Relaxed structures: R-3m KLuS2(10-14) on I-42d AgAlTe2(110)

3 cells of KLuS2(10-14) on 2 of AgAlTe2(110), with [20-2-1] along [1-10]; the film is strained by +4.8% and +2.1% in the plane and −1.2% along its normal. The learned potential PET-MAD placed the film on the substrate, for up to three pairs of terminations. DFT then relaxed up to 6 Å on each side of the interface, with the rest of the substrate held and the rest of the film rigid, and the same atoms of each slab alone.

The interface (18 Ag, 18 Al, 21 K, 21 Lu, 42 S and 36 Te atoms), relaxed in r2SCAN+rVV10:
156
Lattice="5.355 7.1874 0 -9.6467 7.1874 0 0 0 51.84" pbc="T T F"
Te 0.201 2.845 6.638
Te -1.945 10.032 6.638
Te -4.881 6.291 7.285
Te 2.62 6.29 7.285
Ag -0.341 0.499 7.906
Al 2.142 3.804 7.9
Ag -2.487 7.686 7.906
Al -0.003 10.992 7.9
Ag -0.656 3.458 9.187
Ag -2.802 10.646 9.187
Te -3.523 2.705 9.375
Te -5.669 9.892 9.375
Al -5.912 7.269 9.463
Al 1.588 7.269 9.463
Te -8.35 6.293 9.61
Te -0.849 6.293 9.61
Te -4.636 6.362 11.599
Te 2.865 6.362 11.599
Al 0 0 11.69
Ag -4.823 3.594 11.69
Ag 2.677 3.594 11.69
Al -2.146 7.187 11.69
Te 0.079 2.622 11.78
Te -2.067 9.81 11.78
Te -0.994 6.216 13.839
Te -3.14 13.403 13.839
Al -1.073 3.594 13.93
Ag -5.896 7.187 13.93
Ag 1.605 7.187 13.93
Al -3.219 10.781 13.93
Te -3.563 2.768 14.021
Te -5.709 9.956 14.021
Te 0.187 2.768 16.08
Te -1.959 9.956 16.08
Ag 0 0 16.171
Al -4.823 3.594 16.171
Al 2.677 3.594 16.171
Ag -2.146 7.187 16.171
Te -4.745 6.216 16.262
Te 2.756 6.216 16.262
Te -5.818 9.81 18.321
Te 1.683 9.81 18.321
Ag -1.073 3.594 18.412
Al -5.896 7.187 18.412
Al 1.605 7.187 18.412
Ag -3.219 10.781 18.412
Te -8.386 6.362 18.503
Te -0.886 6.362 18.503
Te -4.504 6.199 20.418
Al -0.043 0.031 20.631
Ag 2.547 3.658 20.575
Te 2.809 6.422 20.577
Te -1.885 9.764 20.616
Al -2.075 7.149 20.713
Te -0.03 2.659 20.797
Ag 0.766 10.594 20.927
Ag -6.036 7.135 22.41
Te -5.547 9.866 22.671
Al -3.107 10.807 22.658
Te -3.209 13.405 22.757
Ag 1.533 7.335 22.872
Al -1.091 3.574 23.048
Te -1.019 6.227 22.988
Te -3.575 2.872 23.468
Al 2.605 3.974 24.279
Te 0.52 2.593 24.905
Te -1.986 10 24.858
Te -5.193 6.647 24.995
Te 2.947 6.315 25.055
Ag -2.544 7.247 25.161
Al -5.115 4.125 25.356
Ag -3.916 14.023 25.462
K 0.458 7.701 27.346
S -4.883 3.919 27.604
S -8.265 6.463 27.751
S -1.798 1.686 27.89
K -3.068 10.217 27.919
Lu -5.582 6.769 27.978
Lu 0.795 1.909 28.092
K 3.581 5.403 28.065
S -2.786 6.899 28.086
S -6.105 9.355 28.121
Lu -2.203 4.235 28.191
S 0.393 4.585 28.217
S -5.499 6.679 30.616
S 0.92 1.922 30.708
S -2.318 4.327 30.73
K -0.142 10.502 30.713
Lu 0.45 4.632 30.846
Lu -2.768 7.026 30.794
K 3.048 8.166 30.81
Lu -6.025 9.381 30.815
K -3.336 12.996 30.795
S 3.144 4.871 31.005
S -0.082 7.29 30.96
S -3.311 9.68 30.965
S 0.441 4.617 33.499
S -2.775 7.013 33.499
S -5.99 9.409 33.499
K 0.471 1.324 33.664
K -2.744 3.719 33.664
Lu 3.15 4.918 33.663
K -5.96 6.115 33.664
Lu -0.065 7.314 33.663
Lu -3.281 9.71 33.663
S 2.642 7.613 33.828
S -0.573 10.009 33.828
S -3.789 12.405 33.828
S 3.178 4.935 36.347
S -0.038 7.331 36.347
S -3.253 9.727 36.347
K -0.007 4.037 36.512
K -3.223 6.433 36.512
Lu 2.672 7.632 36.512
K -6.438 8.829 36.512
Lu -0.544 10.028 36.512
Lu -3.759 12.424 36.512
S 0.025 0.744 36.677
S -3.191 3.14 36.677
S -6.407 5.536 36.677
S 2.699 7.649 39.196
S -0.516 10.044 39.196
S -3.732 12.44 39.196
Lu 0.054 0.763 39.361
Lu -3.162 3.158 39.361
K 2.73 4.355 39.361
Lu -6.377 5.554 39.361
K -0.486 6.751 39.361
K -3.701 9.147 39.361
S -0.454 3.458 39.526
S -3.67 5.853 39.526
S -6.885 8.249 39.526
S 0.057 0.783 42.072
S -3.159 3.179 42.072
S -6.374 5.574 42.072
Lu -0.451 3.456 42.229
Lu -3.666 5.851 42.229
K 2.27 7.108 42.23
Lu -6.882 8.247 42.229
K -0.946 9.504 42.23
K -4.161 11.9 42.23
S 2.291 3.779 42.27
S -0.925 6.175 42.27
S -4.14 8.571 42.27
Lu 2.384 3.907 44.827
Lu -0.832 6.302 44.827
Lu -4.048 8.698 44.827
S -0.359 3.582 44.898
S -3.575 5.978 44.898
S -6.79 8.374 44.898
S 1.798 6.475 45.217
K 5.011 7.432 45.204
S -1.417 8.871 45.217
K 1.795 9.828 45.204
S -4.633 11.267 45.217
K -1.42 12.223 45.204

The strained slab of R-3m KLuS2(10-14) alone (21 K, 21 Lu and 42 S atoms), relaxed in r2SCAN+rVV10:
84
Lattice="5.355 7.1874 0 -9.6467 7.1874 0 0 0 30.72" pbc="T T F"
K 3.531 5.431 6.634
K 0.318 7.833 6.635
K -2.899 10.225 6.634
S -1.8 1.628 6.661
S -5.016 4.023 6.662
S -8.232 6.419 6.662
S 0.338 4.497 6.976
S -2.878 6.893 6.976
S -6.093 9.288 6.976
Lu 0.824 1.794 7.054
Lu -2.391 4.19 7.054
Lu -5.607 6.586 7.055
S 0.921 1.922 9.601
S -2.295 4.317 9.601
S -5.511 6.713 9.601
K 3.067 8.157 9.648
K -3.365 12.949 9.65
Lu 0.439 4.631 9.654
Lu -2.776 7.027 9.654
Lu -5.992 9.422 9.654
K -0.149 10.554 9.65
S 3.135 4.895 9.803
S -0.08 7.291 9.803
S -3.296 9.686 9.803
S 0.445 4.626 12.35
S -2.771 7.022 12.35
S -5.987 9.418 12.35
K 0.475 1.332 12.515
K -2.74 3.728 12.515
Lu 3.154 4.927 12.515
K -5.956 6.124 12.515
Lu -0.061 7.323 12.515
Lu -3.277 9.719 12.515
S 2.646 7.622 12.68
S -0.569 10.018 12.68
S -3.785 12.414 12.68
S 3.182 4.944 15.199
S -0.034 7.34 15.199
S -3.249 9.735 15.199
K -0.003 4.046 15.364
K -3.219 6.442 15.364
Lu 2.676 7.641 15.364
K -6.434 8.838 15.364
Lu -0.54 10.037 15.364
Lu -3.756 12.432 15.364
S 0.028 0.753 15.529
S -3.187 3.149 15.529
S -6.403 5.544 15.529
S 2.703 7.657 18.047
S -0.512 10.053 18.047
S -3.728 12.449 18.047
Lu 0.058 0.771 18.212
Lu -3.158 3.167 18.212
K 2.734 4.364 18.213
Lu -6.373 5.563 18.212
K -0.482 6.76 18.213
K -3.697 9.155 18.213
S -0.45 3.466 18.377
S -3.666 5.862 18.377
S -6.881 8.258 18.377
S 0.061 0.792 20.924
S -3.155 3.187 20.924
S -6.37 5.583 20.924
Lu -0.447 3.464 21.081
S 2.295 3.788 21.122
Lu -3.662 5.86 21.081
S -0.921 6.184 21.122
K 2.274 7.117 21.081
Lu -6.878 8.256 21.081
S -4.137 8.58 21.122
K -0.942 9.513 21.081
K -4.157 11.909 21.081
S -0.355 3.591 23.75
Lu 2.387 3.915 23.679
S -3.571 5.987 23.75
Lu -0.828 6.311 23.679
S -6.787 8.383 23.75
Lu -4.044 8.707 23.679
K -0.34 0.253 24.056
K -3.556 2.649 24.056
K -6.771 5.045 24.056
S 1.802 6.484 24.069
S -1.413 8.88 24.069
S -4.629 11.275 24.069
